Relaxed surfaces of CaSi2O5 (P-1)

Miller indices refer to the conventional cell with roughly a = 6.5 Å, b = 7.2 Å, c = 7.5 Å, alpha = 69.6°, beta = 81.4°, gamma = 84.8°. A slab's termination, or an adsorbate's site, needn't be the most stable one. Unless it was free, the lattice is the bulk crystal's, which may come from another functional.

A (211) slab (16 Ca, 80 O and 32 Si atoms), relaxed in r2SCAN with the first 54 atoms held:
128
Lattice="8.4381 0 0 -0.1961 12.9341 0 0 0 26.7438" pbc="T T F"
O 2.301 8.511 11.344
O 7.287 11.617 11.292
O 7.427 5.222 11.437
Si 0.578 1.588 11.481
Si 3.249 3.181 11.621
Ca 6.343 9.372 11.602
O 1.206 0.044 11.74
Ca 3.54 6.438 11.764
O 1.197 6.473 11.799
Si 3.257 9.756 11.797
O 0.171 3.149 11.92
Si 0.684 4.811 11.859
Si 0.586 11.278 11.859
Si 6.353 12.8 11.922
Ca 6.266 3.184 11.955
O 0.162 9.578 11.978
Ca 3.463 0.25 12.117
Si 6.557 6.441 12.097
Si 0.79 8.034 12.237
O 2.379 4.4 12.281
O 7.505 1.111 12.375
O 2.323 10.939 12.427
O 4.198 2.464 12.691
O 7.596 7.532 12.721
O 4.259 9.123 12.933
O 5.351 12.321 13.091
O 5.558 5.736 13.183
O 0.102 11.556 13.56
O 0.309 4.971 13.653
O 1.401 8.168 13.811
O 6.502 9.76 14.023
O 1.659 1.893 14.053
O 3.337 6.353 14.317
O 6.789 3.247 14.369
Si 4.87 9.257 14.507
O 3.281 12.891 14.462
Ca 2.393 4.107 14.627
Si 7.541 10.851 14.646
O 5.685 1.209 14.824
Ca 8.028 1.174 14.789
Si 7.745 4.492 14.822
O 5.498 7.714 14.766
Si 5.074 6.014 14.885
Si 2.403 7.535 14.947
O 4.463 10.818 14.945
Si 4.976 12.481 14.885
O 4.65 4.314 15.003
Ca 2.12 10.854 14.98
Si 2.607 1.177 15.123
Ca 7.755 7.92 15.142
Si 5.279 2.77 15.262
O 6.671 12.07 15.307
O 3.359 8.781 15.4
O 6.811 5.675 15.452
O 8.388 2.853 7.803
O -0.111 9.316 7.789
O 1.327 6.079 7.938
O 1.2 12.501 7.978
O 6.546 0.763 8.346
O 6.427 7.244 8.273
O 3.128 3.968 8.395
Ca 1.973 1.82 8.491
O 2.996 10.412 8.477
O 5.328 5.189 8.635
Ca 7.617 11.547 8.558
O 5.162 11.655 8.597
O 4.383 1.932 8.727
Ca 7.752 5.188 8.678
Si 7.425 2.074 8.788
Ca 1.787 8.308 8.769
O 4.268 8.384 8.77
Si 7.37 8.511 8.772
Si 2.229 5.244 8.943
Si 4.713 3.618 9.047
Si 4.59 10.077 9.036
Si 2.12 11.711 9.015
Si 5.044 0.338 9.131
Si 4.993 6.833 9.086
O 6.275 9.664 9.293
O 6.387 3.177 9.451
O 3.36 6.332 9.539
O 3.21 12.812 9.592
O 8.414 1.429 9.938
O 8.214 7.9 9.993
O 1.193 4.669 10.092
O 1.12 11.068 10.157
O 4.321 3.92 10.647
O 4.309 10.263 10.697
O 5.545 0.455 10.751
O 5.565 7.035 10.852
O 2.242 2.091 10.961
O 3.614 2.266 15.783
O 0.095 10.257 15.892
O 0.312 3.903 15.992
O 1.352 7.028 16.047
O 1.535 0.437 16.097
O 4.54 6.223 16.586
O 4.467 12.622 16.652
O 5.88 2.928 16.805
O 5.884 9.391 16.751
O 2.45 4.48 17.152
O 2.301 10.959 17.205
O 7.907 1.18 17.293
O 7.823 7.627 17.451
Si 0.812 4.02 17.613
Si 1.143 0.74 17.697
Si 3.54 5.581 17.729
Si 1.07 7.214 17.708
Si 0.668 10.459 17.657
Si 3.431 12.047 17.801
Si 6.87 2.284 17.955
O 1.473 2.425 18.016
Si 6.728 8.781 17.972
O 1.392 8.908 17.974
Ca 3.873 8.984 17.975
O 0.498 5.636 18.147
O 0.332 12.102 18.109
Ca 6.346 12.103 18.066
Ca 6.481 5.745 18.185
O 2.728 0.389 18.349
Ca 3.883 2.538 18.253
O 2.664 6.88 18.267
O 7.748 3.594 18.398
O 7.671 10.047 18.471
O 4.46 4.79 18.766
O 4.334 11.213 18.805
O 5.906 1.505 18.941
O 5.771 7.975 18.955
